Relaxed surfaces of Y3GaN2 (P63/mmc)

Miller indices refer to the conventional cell with roughly a = 3.5 Å, c = 20.6 Å. A slab's termination, or an adsorbate's site, needn't be the most stable one. Unless it was free, the lattice is the bulk crystal's, which may come from another functional.

A (10-10) slab with O added as an adsorbate (12 Ga, 24 N, 1 O and 36 Y atoms), relaxed in r2SCAN with the first 40 atoms held:
73
Lattice="6.9827 0 0 0 20.5042 0 0 0 27.3945" pbc="T T F"
Y 1.746 2.651 7.516
Y 5.237 2.651 7.516
Y 1.746 7.601 7.516
Y 5.237 7.601 7.516
Ga 0 5.126 7.552
Ga 3.491 5.126 7.552
N 0 1.432 8.499
N 3.491 1.432 8.499
N 0 8.82 8.499
N 3.491 8.82 8.499
Y 1.746 10.274 9.519
Y 5.237 10.274 9.519
Y 1.746 20.482 9.519
Y 5.237 20.482 9.519
Ga 1.746 5.126 9.573
Ga 5.237 5.126 9.573
Y 0 2.746 10.431
Y 3.491 2.746 10.431
Y 0 7.506 10.431
Y 3.491 7.506 10.431
N 0 11.698 10.431
N 3.491 11.698 10.431
N 0 19.058 10.431
N 3.491 19.058 10.431
N 1.746 1.446 11.439
N 5.237 1.446 11.439
N 1.746 8.806 11.439
N 5.237 8.806 11.439
Y 1.746 12.998 11.439
Y 5.237 12.998 11.439
Y 1.746 17.758 11.439
Y 5.237 17.758 11.439
Y 0 0 12.447
Y 3.491 0 12.447
Ga 0 5.126 12.447
Ga 3.491 5.126 12.447
Y 0 10.252 12.447
Y 3.491 10.252 12.447
Ga 0 15.378 12.447
Ga 3.491 15.378 12.447
Y 1.746 2.702 13.529
Y 5.237 2.702 13.529
Y 1.746 7.551 13.534
Y 5.236 7.551 13.534
N 1.736 11.747 13.469
N 5.246 11.747 13.469
N 1.737 19.018 13.468
N 5.245 19.018 13.468
N 0 8.898 14.35
N 3.491 8.893 14.35
N 0 1.341 14.366
N 3.491 1.344 14.365
Y 3.491 13.078 14.424
Y 3.491 17.678 14.444
Y 0 17.571 14.531
Y 0 13.174 14.563
Y 1.738 20.412 15.347
Y 5.244 20.412 15.347
Y 1.733 10.358 15.37
Y 5.249 10.358 15.37
Ga 2.013 15.382 15.763
Ga 4.969 15.382 15.763
N 3.491 11.729 16.329
N 6.982 11.672 16.361
N 3.491 19.01 16.394
N 6.982 19.044 16.404
Y 1.744 17.861 17.446
Y 5.237 17.862 17.447
Y 1.821 12.941 17.508
Y 5.159 12.941 17.509
Ga 6.982 15.397 17.565
Ga 3.489 15.552 18.284
O 3.49 13.669 18.704

A (10-10) slab with O added as an adsorbate (12 Ga, 24 N, 1 O and 36 Y atoms), relaxed in r2SCAN with the first 40 atoms held:
73
Lattice="6.9827 0 0 0 20.5042 0 0 0 27.3945" pbc="T T F"
Y 1.746 2.651 7.516
Y 5.237 2.651 7.516
Y 1.746 7.601 7.516
Y 5.237 7.601 7.516
Ga 0 5.126 7.552
Ga 3.491 5.126 7.552
N 0 1.432 8.499
N 3.491 1.432 8.499
N 0 8.82 8.499
N 3.491 8.82 8.499
Y 1.746 10.274 9.519
Y 5.237 10.274 9.519
Y 1.746 20.482 9.519
Y 5.237 20.482 9.519
Ga 1.746 5.126 9.573
Ga 5.237 5.126 9.573
Y 0 2.746 10.431
Y 3.491 2.746 10.431
Y 0 7.506 10.431
Y 3.491 7.506 10.431
N 0 11.698 10.431
N 3.491 11.698 10.431
N 0 19.058 10.431
N 3.491 19.058 10.431
N 1.746 1.446 11.439
N 5.237 1.446 11.439
N 1.746 8.806 11.439
N 5.237 8.806 11.439
Y 1.746 12.998 11.439
Y 5.237 12.998 11.439
Y 1.746 17.758 11.439
Y 5.237 17.758 11.439
Y 0 0 12.447
Y 3.491 0 12.447
Ga 0 5.126 12.447
Ga 3.491 5.126 12.447
Y 0 10.252 12.447
Y 3.491 10.252 12.447
Ga 0 15.378 12.447
Ga 3.491 15.378 12.447
Y 1.746 2.722 13.516
Y 5.235 2.719 13.521
Y 1.742 7.527 13.505
Y 5.234 7.54 13.52
N 1.734 11.678 13.476
N 5.233 11.709 13.453
N 5.25 19.032 13.466
N 1.728 19.068 13.469
Ga 1.738 15.386 14.136
N 3.494 1.394 14.34
N 6.975 1.393 14.335
N 3.483 8.885 14.37
N 6.975 8.882 14.372
Y 3.48 13.017 14.476
Y 6.938 13.08 14.496
Y 3.499 17.737 14.463
Y 6.964 17.71 14.576
Y 1.732 10.264 15.334
Y 5.22 10.299 15.366
Y 1.73 20.465 15.373
Y 5.237 20.458 15.399
Ga 5.155 15.402 15.62
N 3.467 19.111 16.268
N 6.949 11.686 16.42
N 0.002 19.168 16.38
N 3.448 11.66 16.456
Ga 2.582 15.312 16.487
Y 5.21 12.94 17.369
Y 1.648 12.69 17.519
Ga 0.124 15.351 17.516
Y 5.093 17.848 17.581
Y 1.879 18.037 17.704
O 3.533 17.91 18.904

A (10-10) slab (12 Ga, 24 N and 36 Y atoms), relaxed in r2SCAN with the first 40 atoms held:
72
Lattice="6.9827 0 0 0 20.5042 0 0 0 27.3945" pbc="T T F"
Y 1.746 2.651 7.516
Y 5.237 2.651 7.516
Y 1.746 7.601 7.516
Y 5.237 7.601 7.516
Ga 0 5.126 7.552
Ga 3.491 5.126 7.552
N 0 1.432 8.499
N 3.491 1.432 8.499
N 0 8.82 8.499
N 3.491 8.82 8.499
Y 1.746 10.274 9.519
Y 5.237 10.274 9.519
Y 1.746 20.482 9.519
Y 5.237 20.482 9.519
Ga 1.746 5.126 9.573
Ga 5.237 5.126 9.573
Y 0 2.746 10.431
Y 3.491 2.746 10.431
Y 0 7.506 10.431
Y 3.491 7.506 10.431
N 0 11.698 10.431
N 3.491 11.698 10.431
N 0 19.058 10.431
N 3.491 19.058 10.431
N 1.746 1.446 11.439
N 5.237 1.446 11.439
N 1.746 8.806 11.439
N 5.237 8.806 11.439
Y 1.746 12.998 11.439
Y 5.237 12.998 11.439
Y 1.746 17.758 11.439
Y 5.237 17.758 11.439
Y 0 0 12.447
Y 3.491 0 12.447
Ga 0 5.126 12.447
Ga 3.491 5.126 12.447
Y 0 10.252 12.447
Y 3.491 10.252 12.447
Ga 0 15.378 12.447
Ga 3.491 15.378 12.447
Y 1.746 2.702 13.53
Y 5.237 2.702 13.53
Y 1.746 7.551 13.531
Y 5.237 7.551 13.531
N 1.746 11.737 13.462
N 5.237 11.737 13.462
N 1.746 19.02 13.462
N 5.237 19.02 13.462
N 0 1.343 14.364
N 3.491 1.344 14.363
N 0 8.909 14.364
N 3.491 8.909 14.364
Y 0 13.127 14.491
Y 3.491 13.127 14.491
Y 0 17.629 14.491
Y 3.491 17.63 14.491
Y 1.746 10.349 15.351
Y 5.237 10.349 15.351
Y 1.746 20.408 15.35
Y 5.237 20.408 15.35
Ga 1.746 15.379 15.7
Ga 5.236 15.379 15.7
N 0 11.731 16.385
N 3.491 11.731 16.386
N 0 19.027 16.384
N 3.491 19.026 16.386
Y 1.745 12.914 17.461
Y 5.237 12.914 17.461
Y 1.745 17.844 17.461
Y 5.236 17.845 17.461
Ga -0.001 15.38 17.792
Ga 3.491 15.379 17.797

A (10-10) slab with N added as an adsorbate (12 Ga, 25 N and 36 Y atoms), relaxed in RPBE with the first 56 atoms held:
73
Lattice="7.0412 0 0 0 20.8441 0 0 0 27.4956" pbc="T T F"
Ga 0 5.211 7.271
Ga 3.521 5.211 7.271
Y 1.76 2.704 7.485
Y 5.281 2.704 7.485
Y 1.76 7.718 7.485
Y 5.281 7.718 7.485
N 0 1.45 8.471
N 3.521 1.45 8.471
N 0 8.972 8.471
N 3.521 8.972 8.471
Y 1.76 0 9.449
Y 5.281 0 9.449
Ga 1.76 5.211 9.449
Ga 5.281 5.211 9.449
Y 1.76 10.422 9.449
Y 5.281 10.422 9.449
Y 0 2.764 10.465
Y 3.521 2.764 10.465
Y 0 7.658 10.465
Y 3.521 7.658 10.465
N 0 11.889 10.465
N 3.521 11.889 10.465
N 0 19.377 10.465
N 3.521 19.377 10.465
N 1.76 1.467 11.482
N 5.281 1.467 11.482
N 1.76 8.955 11.482
N 5.281 8.955 11.482
Y 1.76 13.186 11.482
Y 5.281 13.186 11.482
Y 1.76 18.08 11.482
Y 5.281 18.08 11.482
Y 0 0 12.498
Y 3.521 0 12.498
Ga 0 5.211 12.498
Ga 3.521 5.211 12.498
Y 0 10.422 12.498
Y 3.521 10.422 12.498
Ga 0 15.633 12.498
Ga 3.521 15.633 12.498
Y 1.76 2.764 13.514
Y 5.281 2.764 13.514
Y 1.76 7.658 13.514
Y 5.281 7.658 13.514
N 1.76 11.889 13.514
N 5.281 11.889 13.514
N 1.76 19.377 13.514
N 5.281 19.377 13.514
N 0 1.467 14.53
N 3.521 1.467 14.53
N 0 8.955 14.53
N 3.521 8.955 14.53
Y 0 13.186 14.53
Y 3.521 13.186 14.53
Y 0 18.08 14.53
Y 3.521 18.08 14.53
Y 1.765 0.022 15.432
Y 5.277 0.022 15.432
Y 1.772 10.422 15.47
Y 5.269 10.422 15.47
Ga 1.604 15.643 15.559
Ga 5.438 15.643 15.559
N 3.521 11.805 16.428
N 0 11.875 16.412
N 0 19.364 16.504
N 3.521 19.415 16.516
Ga 3.521 15.686 17.525
Y 1.765 18.191 17.474
Y 5.276 18.191 17.474
Y 1.664 13.131 17.575
Y 5.377 13.131 17.575
Ga 0 15.789 18.545
N 0 13.929 18.761
